Relaxed structures from a DFT study of the reaction Sn (adatom) + Si (top layer) → Sn (top layer) + Si (adatom) (incorporation of an adatom) on clean Si(001)-2×1, strained by −1.5% in its plane

They can include metastable forms and reference structures, such as a clean host or a free molecule. Learned potentials proposed many of the starting structures, and made any amorphous part.

A slab (H32Si112Sn), relaxed in r2SCAN+rVV10 with the first 64 atoms held:
145
Lattice="15.1441 0 0 0 15.1441 0 0 0 25" pbc="T T F"
H 1.893 0.771 6
H 5.679 0.771 6
H 9.465 0.771 6
H 13.251 0.771 6
H 1.893 3.015 6
H 5.679 3.015 6
H 9.465 3.015 6
H 13.251 3.015 6
H 1.893 4.557 6
H 5.679 4.557 6
H 9.465 4.557 6
H 13.251 4.557 6
H 1.893 6.801 6
H 5.679 6.801 6
H 9.465 6.801 6
H 13.251 6.801 6
H 1.893 8.343 6
H 5.679 8.343 6
H 9.465 8.343 6
H 13.251 8.343 6
H 1.893 10.587 6
H 5.679 10.587 6
H 9.465 10.587 6
H 13.251 10.587 6
H 1.893 12.129 6
H 5.679 12.129 6
H 9.465 12.129 6
H 13.251 12.129 6
H 1.893 14.373 6
H 5.679 14.373 6
H 9.465 14.373 6
H 13.251 14.373 6
Si 1.893 1.893 6.98
Si 5.679 1.893 6.98
Si 9.465 1.893 6.98
Si 13.251 1.893 6.98
Si 1.893 5.679 6.98
Si 5.679 5.679 6.98
Si 9.465 5.679 6.98
Si 13.251 5.679 6.98
Si 1.893 9.465 6.98
Si 5.679 9.465 6.98
Si 9.465 9.465 6.98
Si 13.251 9.465 6.98
Si 1.893 13.251 6.98
Si 5.679 13.251 6.98
Si 9.465 13.251 6.98
Si 13.251 13.251 6.98
Si 0 1.893 8.354
Si 3.786 1.893 8.354
Si 7.572 1.893 8.354
Si 11.358 1.893 8.354
Si 0 5.679 8.354
Si 3.786 5.679 8.354
Si 7.572 5.679 8.354
Si 11.358 5.679 8.354
Si 0 9.465 8.354
Si 3.786 9.465 8.354
Si 7.572 9.465 8.354
Si 11.358 9.465 8.354
Si 0 13.251 8.354
Si 3.786 13.251 8.354
Si 7.572 13.251 8.354
Si 11.358 13.251 8.354
Si 7.503 0.001 9.722
Si 11.377 0.004 9.719
Si 15.082 0 9.724
Si 3.841 3.779 9.715
Si 7.566 3.791 9.739
Si 11.405 3.789 9.738
Si 15.122 3.784 9.725
Si 3.81 7.57 9.719
Si 7.524 7.575 9.735
Si 11.374 7.574 9.727
Si 15.096 7.568 9.712
Si 3.852 11.36 9.723
Si 7.555 11.355 9.73
Si 11.403 11.356 9.734
Si 15.132 11.362 9.721
Si 3.804 15.142 9.726
Si 9.438 0.023 10.984
Si 1.917 3.782 10.999
Si 1.874 7.568 10.995
Si 9.452 7.609 11.032
Si 9.48 11.35 11.033
Si 1.924 11.36 11
Si 1.864 15.141 11.001
Si 9.494 3.83 11.058
Si 13.221 0.003 11.189
Si 5.694 3.762 11.172
Si 13.274 3.777 11.192
Si 5.651 7.557 11.183
Si 13.241 7.551 11.16
Si 5.705 11.352 11.194
Si 13.28 11.367 11.175
Si 5.648 15.13 11.197
Si 1.885 1.89 12.345
Si 1.889 5.676 12.341
Si 1.906 9.462 12.337
Si 9.428 13.274 12.322
Si 9.442 1.902 12.364
Si 9.445 5.748 12.415
Si 9.442 9.476 12.42
Si 1.894 13.251 12.351
Si 13.313 9.451 12.543
Si 5.671 1.88 12.609
Si 13.242 1.888 12.619
Si 5.653 5.644 12.573
Si 13.259 5.674 12.599
Si 5.675 9.447 12.595
Si 5.692 13.242 12.626
Si 13.258 13.255 12.606
Si 11.365 9.508 13.832
Si 11.234 13.25 13.839
Si 7.639 1.737 13.915
Si 0.091 1.774 13.892
Si 3.681 1.996 13.886
Si 11.25 2.009 13.901
Si 3.686 5.552 13.879
Si 11.296 5.612 13.913
Si 7.596 5.733 13.881
Si 0.097 5.787 13.882
Si 0.114 9.342 13.874
Si 7.627 9.403 13.906
Si 3.697 9.568 13.879
Si 3.695 13.132 13.894
Si 0.096 13.363 13.895
Si 7.705 13.372 13.888
Si 0.986 3.781 14.625
Si 8.518 3.753 14.573
Si 2.802 7.562 14.617
Si 0.989 11.352 14.621
Si 2.795 15.135 14.632
Si 10.288 0.049 14.665
Si 10.473 7.593 14.755
Si 8.156 11.379 15.014
Si 10.75 11.344 15.116
Si 10.726 3.806 15.347
Si 3.2 3.778 15.384
Si 0.585 7.566 15.382
Si 3.202 11.345 15.381
Si 0.579 15.141 15.395
Si 8.083 15.124 15.439
Sn 8.03 7.566 15.828
Si 9.364 10.384 16.69

A slab (H32Si112Sn), relaxed in r2SCAN+rVV10 with the first 64 atoms held:
145
Lattice="15.1441 0 0 0 15.1441 0 0 0 25" pbc="T T F"
H 1.893 0.771 6
H 5.679 0.771 6
H 9.465 0.771 6
H 13.251 0.771 6
H 1.893 3.015 6
H 5.679 3.015 6
H 9.465 3.015 6
H 13.251 3.015 6
H 1.893 4.557 6
H 5.679 4.557 6
H 9.465 4.557 6
H 13.251 4.557 6
H 1.893 6.801 6
H 5.679 6.801 6
H 9.465 6.801 6
H 13.251 6.801 6
H 1.893 8.343 6
H 5.679 8.343 6
H 9.465 8.343 6
H 13.251 8.343 6
H 1.893 10.587 6
H 5.679 10.587 6
H 9.465 10.587 6
H 13.251 10.587 6
H 1.893 12.129 6
H 5.679 12.129 6
H 9.465 12.129 6
H 13.251 12.129 6
H 1.893 14.373 6
H 5.679 14.373 6
H 9.465 14.373 6
H 13.251 14.373 6
Si 1.893 1.893 6.98
Si 5.679 1.893 6.98
Si 9.465 1.893 6.98
Si 13.251 1.893 6.98
Si 1.893 5.679 6.98
Si 5.679 5.679 6.98
Si 9.465 5.679 6.98
Si 13.251 5.679 6.98
Si 1.893 9.465 6.98
Si 5.679 9.465 6.98
Si 9.465 9.465 6.98
Si 13.251 9.465 6.98
Si 1.893 13.251 6.98
Si 5.679 13.251 6.98
Si 9.465 13.251 6.98
Si 13.251 13.251 6.98
Si 0 1.893 8.354
Si 3.786 1.893 8.354
Si 7.572 1.893 8.354
Si 11.358 1.893 8.354
Si 0 5.679 8.354
Si 3.786 5.679 8.354
Si 7.572 5.679 8.354
Si 11.358 5.679 8.354
Si 0 9.465 8.354
Si 3.786 9.465 8.354
Si 7.572 9.465 8.354
Si 11.358 9.465 8.354
Si 0 13.251 8.354
Si 3.786 13.251 8.354
Si 7.572 13.251 8.354
Si 11.358 13.251 8.354
Si 7.565 0.001 9.726
Si 11.428 -0.001 9.723
Si 3.779 3.795 9.7
Si 7.526 3.788 9.726
Si 11.377 3.789 9.725
Si 15.087 3.787 9.716
Si 3.851 7.572 9.731
Si 7.554 7.566 9.736
Si 11.396 7.564 9.748
Si 15.121 7.574 9.72
Si 3.816 11.365 9.734
Si 7.523 11.358 9.742
Si 11.364 11.36 9.739
Si 15.087 11.358 9.721
Si 3.835 15.134 9.705
Si 15.137 15.141 9.719
Si 1.863 3.785 11.002
Si 9.453 3.769 11.025
Si 1.914 7.578 10.996
Si 1.87 11.363 11
Si 1.925 15.143 11.002
Si 9.507 15.119 11.01
Si 5.626 3.816 11.128
Si 9.466 7.542 11.061
Si 9.438 11.364 11.056
Si 5.686 15.115 11.146
Si 13.234 3.784 11.174
Si 5.712 7.585 11.208
Si 13.277 7.579 11.189
Si 5.664 11.393 11.213
Si 13.23 11.359 11.181
Si 13.297 15.129 11.178
Si 1.918 1.893 12.347
Si 1.88 5.684 12.337
Si 1.887 9.468 12.343
Si 9.547 1.87 12.352
Si 9.432 5.623 12.432
Si 9.453 9.449 12.395
Si 1.903 13.253 12.353
Si 9.447 13.267 12.407
Si 5.604 1.901 12.462
Si 13.306 1.885 12.571
Si 5.637 5.666 12.6
Si 13.267 5.675 12.589
Si 5.666 9.492 12.617
Si 13.245 9.474 12.606
Si 13.261 13.242 12.604
Si 5.718 13.289 12.659
Si 7.598 1.869 13.638
Si 11.36 1.723 13.871
Si 3.725 1.787 13.886
Si 0.122 1.995 13.876
Si 7.576 5.467 13.929
Si 0.096 5.561 13.888
Si 3.664 5.803 13.882
Si 11.312 5.813 13.91
Si 3.677 9.366 13.886
Si 11.276 9.35 13.915
Si 0.09 9.579 13.885
Si 7.635 9.72 13.895
Si 0.101 13.136 13.889
Si 3.703 13.38 13.895
Si 11.286 13.367 13.891
Si 7.707 13.341 13.982
Si 10.558 3.746 14.588
Si 2.807 3.783 14.616
Si 0.981 7.573 14.625
Si 2.8 11.378 14.631
Si 10.377 11.376 14.631
Si 1.008 15.136 14.624
Sn 8.552 7.593 14.97
Si 8.507 0.137 15.088
Si 8.272 3.592 15.156
Si 3.227 0.016 15.389
Si 0.592 3.774 15.381
Si 3.198 7.583 15.388
Si 0.584 11.357 15.385
Si 8.169 11.473 15.364
Si 10.883 15.142 15.413
Si 11.116 7.575 15.507
Si 7.041 1.739 15.964

A slab (H32Si112Sn), relaxed in r2SCAN+rVV10 with the first 64 atoms held:
145
Lattice="15.1441 0 0 0 15.1441 0 0 0 25" pbc="T T F"
H 1.893 0.771 6
H 5.679 0.771 6
H 9.465 0.771 6
H 13.251 0.771 6
H 1.893 3.015 6
H 5.679 3.015 6
H 9.465 3.015 6
H 13.251 3.015 6
H 1.893 4.557 6
H 5.679 4.557 6
H 9.465 4.557 6
H 13.251 4.557 6
H 1.893 6.801 6
H 5.679 6.801 6
H 9.465 6.801 6
H 13.251 6.801 6
H 1.893 8.343 6
H 5.679 8.343 6
H 9.465 8.343 6
H 13.251 8.343 6
H 1.893 10.587 6
H 5.679 10.587 6
H 9.465 10.587 6
H 13.251 10.587 6
H 1.893 12.129 6
H 5.679 12.129 6
H 9.465 12.129 6
H 13.251 12.129 6
H 1.893 14.373 6
H 5.679 14.373 6
H 9.465 14.373 6
H 13.251 14.373 6
Si 1.893 1.893 6.98
Si 5.679 1.893 6.98
Si 9.465 1.893 6.98
Si 13.251 1.893 6.98
Si 1.893 5.679 6.98
Si 5.679 5.679 6.98
Si 9.465 5.679 6.98
Si 13.251 5.679 6.98
Si 1.893 9.465 6.98
Si 5.679 9.465 6.98
Si 9.465 9.465 6.98
Si 13.251 9.465 6.98
Si 1.893 13.251 6.98
Si 5.679 13.251 6.98
Si 9.465 13.251 6.98
Si 13.251 13.251 6.98
Si 0 1.893 8.354
Si 3.786 1.893 8.354
Si 7.572 1.893 8.354
Si 11.358 1.893 8.354
Si 0 5.679 8.354
Si 3.786 5.679 8.354
Si 7.572 5.679 8.354
Si 11.358 5.679 8.354
Si 0 9.465 8.354
Si 3.786 9.465 8.354
Si 7.572 9.465 8.354
Si 11.358 9.465 8.354
Si 0 13.251 8.354
Si 3.786 13.251 8.354
Si 7.572 13.251 8.354
Si 11.358 13.251 8.354
Si 3.795 0.002 9.732
Si 11.381 0.002 9.732
Si 15.087 0.002 9.732
Si 3.836 3.785 9.726
Si 7.562 3.786 9.725
Si 11.402 3.782 9.721
Si 15.131 3.784 9.722
Si 3.814 7.571 9.724
Si 7.509 7.573 9.728
Si 11.377 7.575 9.72
Si 15.095 7.573 9.723
Si 3.846 11.361 9.72
Si 7.555 11.353 9.736
Si 11.408 11.358 9.73
Si 15.126 11.362 9.717
Si 7.509 15.141 9.718
Si 1.862 0.019 11.029
Si 9.435 -0.001 10.998
Si 1.911 3.805 11.022
Si 9.489 3.804 11.03
Si 1.88 7.573 11.002
Si 9.444 7.573 10.999
Si 9.489 11.337 11.033
Si 1.915 11.369 10.993
Si 13.232 0.006 11.205
Si 5.706 3.763 11.168
Si 13.269 3.756 11.157
Si 5.654 7.564 11.203
Si 13.231 7.576 11.173
Si 5.695 11.351 11.193
Si 13.279 11.375 11.177
Si 5.653 15.129 11.181
Si 1.927 9.47 12.326
Si 1.907 1.92 12.382
Si 9.468 1.891 12.353
Si 1.918 5.701 12.367
Si 9.451 5.712 12.377
Si 9.453 9.43 12.384
Si 1.904 13.253 12.358
Si 9.462 13.252 12.353
Si 13.218 5.651 12.534
Si 5.697 1.872 12.589
Si 13.27 1.902 12.629
Si 5.674 5.639 12.581
Si 5.649 9.467 12.622
Si 13.248 9.48 12.579
Si 5.681 13.246 12.61
Si 13.259 13.254 12.619
Si 0.034 5.733 13.813
Si 0.111 9.479 13.827
Si 7.665 1.744 13.895
Si 0.113 1.849 13.936
Si 3.735 2.007 13.885
Si 11.27 2 13.89
Si 3.706 5.578 13.876
Si 11.285 5.57 13.874
Si 7.631 5.734 13.882
Si 7.631 9.389 13.896
Si 3.642 9.556 13.904
Si 11.289 9.571 13.888
Si 3.701 13.134 13.901
Si 11.265 13.145 13.891
Si 0.104 13.389 13.903
Si 7.662 13.382 13.899
Si 2.834 0.012 14.619
Si 10.368 0.001 14.639
Si 8.56 3.748 14.579
Si 8.555 11.378 14.593
Si 1.053 3.843 14.702
Si 10.498 7.568 14.709
Si 1.052 11.421 14.659
Si 3.195 7.543 15.053
Si 0.57 7.577 15.113
Si 0.621 0.031 15.377
Si 3.298 3.798 15.417
Si 10.766 3.789 15.366
Si 3.259 11.352 15.419
Si 10.765 11.356 15.369
Si 8.153 15.138 15.411
Sn 8.052 7.555 15.794
Si 1.91 6.463 16.614
